Relaxed point defects in MgAl2O4 (Fd-3m)

Each is one defect in a periodic cell, named by the atoms that it adds and removes. Nearby atoms may have rearranged, and its site needn't be the most stable one. Unless it was free, the lattice is the bulk crystal's, which may come from another functional.

One interstitial Na atom (Al24Mg12NaO48, charge +1), loosely relaxed in r2SCAN:
85
Lattice="-8.0846 -4.0423 4.0423 -4.0423 4.0423 8.0846 -4.0423 8.0846 -4.0423" pbc="T T T"
Al -4.08 6.047 -1.974
O -5.981 6.171 -1.871
O -10.012 4.101 -0.07
O -4.183 6.173 -0.057
Al -2.02 2.027 -0.016
Al -8.058 4.035 0.046
Al -6.072 6.055 0.033
O -6.015 7.996 -0.05
O -3.913 1.954 0.068
O -6.174 4.159 0.144
O -8.013 5.928 0.163
Mg -7.045 1.002 1.047
Mg -11.276 4.957 1.183
Mg -6.976 9.224 1.168
O -3.893 0.172 1.801
O -10.245 1.947 1.94
O -2.086 1.929 1.882
O -6.184 5.961 1.944
Al -10.111 0.015 2.025
Al -2.052 0 1.989
Al -4.028 2.043 1.968
Al -6.056 4.045 2.048
O -7.974 4.158 1.959
O -8.214 -0.098 2.127
O -5.938 2.145 2.148
O -4.141 3.93 2.14
Al -8.071 6.054 2.078
O -10.023 6.192 2.066
O -8.205 8.005 2.121
O -12.32 3.886 2.224
Mg -9.11 3.051 3.065
Mg -5.058 7.091 3.05
Mg -5.853 -1.788 3.696
Na -4.173 -0.103 3.777
O -8.065 -1.905 3.921
O -9.986 -0.114 3.935
O -5.94 3.941 3.949
O -8.228 6.199 3.941
O -10.022 7.995 3.94
Al -8.115 0.045 4.043
Al -6.078 2.048 4.042
O -4.125 2.11 3.953
Al -4.031 4.043 4.036
Al -12.173 4.049 4.102
Al -10.138 6.086 4.066
Al -8.103 8.115 4.058
O -6.224 0.098 4.173
O -7.98 1.93 4.153
O -10.251 4.184 4.152
O -12.048 5.974 4.169
O -6.192 8.221 4.158
O -7.982 10.035 4.174
Mg -11.114 1.009 5.065
Mg -7.078 5.07 5.053
Mg -11.163 9.141 5.079
O -6.183 1.925 5.944
O -3.927 4.148 5.94
O -7.998 0.137 5.957
O -12.046 4.194 5.982
O -10.233 5.979 5.966
O -7.982 8.208 5.964
Al -6.109 0.047 6.105
Al -8.102 2.051 6.063
Al -10.117 4.063 6.07
Al -12.111 6.101 6.11
O -10.009 2.155 6.163
O -8.205 3.957 6.155
O -5.937 6.182 6.173
O -12.235 7.997 6.215
O -14.009 6.26 6.278
Mg -9.102 -0.986 7.071
Mg -5.056 3.04 7.053
Mg -9.11 7.097 7.078
O -8.197 2.153 7.95
O -10.007 3.958 7.954
O -12.251 6.208 8.043
Al -10.099 2.053 8.081
Al -8.089 4.065 8.067
Al -14.153 6.097 8.147
O -10.21 0.113 8.191
O -12.02 1.915 8.174
O -6.127 4.18 8.162
O -10.238 1.912 9.96
Al -12.15 2.029 10.048
Al -10.1 0.025 10.077

One interstitial Na atom (Al24Mg12NaO48, charge -1), loosely relaxed in r2SCAN:
85
Lattice="-8.0846 -4.0423 4.0423 -4.0423 4.0423 8.0846 -4.0423 8.0846 -4.0423" pbc="T T T"
Al -4.048 6.089 -2.015
O -5.961 6.187 -1.907
Al -2.021 1.956 -0.111
O -9.974 4.022 -0.055
O -4.163 6.202 -0.104
O -5.979 8 -0.06
Al -8.071 4.088 0.038
Al -6.059 6.095 0.022
O -3.939 1.89 0.062
O -6.171 4.192 0.125
O -7.994 6.016 0.12
Mg -11.174 5.112 1.021
Mg -7.045 1.057 1.085
Mg -6.979 9.361 1.243
O -2.017 1.813 1.676
Al -2 -0.018 1.931
O -3.947 0.078 1.901
O -10.216 1.947 1.943
O -7.969 4.172 1.942
O -6.183 5.976 1.917
Al -10.109 0.022 2.016
Al -3.939 2.079 1.961
Al -6.033 4.054 2.047
O -8.22 -0.095 2.117
O -12.241 3.939 2.145
O -4.151 3.972 2.091
Al -8.084 6.069 2.073
O -5.861 2.147 2.175
O -10.008 6.149 2.191
O -8.166 7.967 2.169
Mg -5.18 -1.182 2.918
Mg -9.087 3.051 3.078
Mg -5.072 7.082 3.05
O -3.251 2.271 3.647
O -8.237 -1.955 3.847
O -10.034 -0.121 3.893
O -5.965 4.003 3.921
Na -4.145 0.243 4.031
O -8.207 6.181 3.97
O -10.002 7.946 3.981
Al -8.132 -0.06 4.06
Al -3.976 3.937 4.071
Al -12.166 4.078 4.068
Al -10.128 6.066 4.075
Al -8.091 8.105 4.056
O -6.273 -0.115 4.212
O -7.993 1.876 4.196
O -10.248 4.163 4.179
O -12.051 5.982 4.192
O -6.17 8.246 4.16
O -7.964 10.029 4.162
Al -6.091 2.108 4.256
Mg -11.123 1.018 5.021
Mg -11.132 9.14 4.999
Mg -7.118 5.034 5.065
O -8.145 -0.002 5.975
O -12.048 4.196 5.987
O -3.898 4.171 5.976
O -10.223 5.976 5.981
O -7.979 8.225 5.96
Al -6.195 -0.051 6.124
Al -8.228 1.94 6.129
Al -10.146 4.061 6.085
Al -12.089 6.126 6.116
O -5.992 6.185 6.112
O -6.451 1.778 6.222
O -10.077 2.151 6.178
O -8.263 3.915 6.162
O -12.199 8.064 6.226
O -13.931 6.301 6.302
Mg -5.059 2.921 6.91
Mg -9.347 -1.127 7.133
Mg -9.101 7.107 7.085
O -8.313 2.165 8.037
O -10.052 3.967 7.982
O -12.198 6.233 8.046
Al -10.183 2.056 8.087
Al -8.112 4.025 8.06
O -6.208 4.059 8.086
O -12.059 1.897 8.176
Al -14.122 6.137 8.156
O -10.125 0.241 8.258
O -10.33 1.933 9.959
Al -10.086 0.078 10.13
Al -12.184 2.013 10.057

One interstitial Na atom (Al24Mg12NaO48, atomic moments summing to 0.5 μB), loosely relaxed in r2SCAN:
85
Lattice="-8.0846 -4.0423 4.0423 -4.0423 4.0423 8.0846 -4.0423 8.0846 -4.0423" pbc="T T T"
Al -3.995 6.072 -2.027
Al -5.989 8.165 -2.012
O -5.843 6.312 -1.915
O -9.944 3.939 -0.178
O -4.171 6.099 -0.143
O -5.886 8.022 -0.107
Al -2.001 2.041 -0.033
Al -8.049 4.043 -0.011
O -7.866 5.947 -0.039
Al -6.014 6.054 -0.042
O -3.906 1.922 0.097
O -6.17 4.123 0.121
Mg -11.085 5.071 0.895
Mg -7.06 9.131 0.947
Mg -7.038 1.011 0.997
O -9.855 6.306 1.654
O -6.147 5.96 1.826
O -3.895 0.114 1.907
O -10.201 1.931 1.893
O -2.097 1.945 1.899
O -8.003 4.194 1.893
Al -8.025 6.153 1.916
Al -4.027 2.046 1.997
Al -6.054 4.065 1.994
O -8.177 -0.109 2.094
O -5.943 2.169 2.095
O -4.128 3.956 2.106
O -8.161 8.072 2.08
O -12.124 4.015 2.17
Mg -9.065 2.979 3.008
Mg -5.062 -0.993 3.055
Mg -5.138 6.966 3.099
Na -9.935 5.551 3.542
O -7.964 6.271 3.802
O -10.059 8.119 3.796
O -8.192 -1.897 3.884
O -9.975 -0.098 3.897
O -4.141 2.158 3.891
O -5.941 3.965 3.896
Al -8.068 0.02 4.001
O -6.172 0.207 4.044
Al -6.065 2.065 3.999
Al -4.024 4.044 4.015
Al -8.052 8.095 3.997
O -7.967 1.923 4.137
Al -12.087 3.94 4.084
O -6.129 8.252 4.127
O -7.966 10.037 4.156
O -10.289 3.718 4.287
O -11.992 6.001 4.321
Mg -11.068 1.038 5.032
Mg -7.088 5.074 5.02
Al -10.728 7.152 5.114
Mg -11.134 9.469 5.159
Al -6.03 0.023 5.942
O -7.949 0.1 5.9
O -6.167 1.95 5.893
O -3.914 4.14 5.942
O -7.897 8.202 5.92
Al -8.063 2.015 6.042
O -12.089 3.997 6.004
Al -10.111 3.924 6.088
O -5.936 6.173 6.14
O -12.176 7.935 6.066
O -9.959 2.042 6.245
O -8.198 3.943 6.156
Al -12.296 5.758 6.23
O -10.321 5.79 6.186
O -14.068 6.151 6.193
Mg -5.056 3.028 7.045
Mg -9.037 -1.009 7.069
Mg -9.042 7.123 7.08
O -8.177 2.176 7.942
O -9.986 3.889 8.003
O -12.274 6.166 8.013
Al -10.08 1.998 8.098
Al -8.077 4.075 8.064
Al -14.176 6.092 8.113
O -10.189 0.077 8.197
O -11.99 1.889 8.202
O -6.14 4.172 8.189
O -10.171 1.885 9.993
Al -10.103 -0.024 10.072
Al -12.113 2.013 10.086
Al -14.117 4.048 10.069
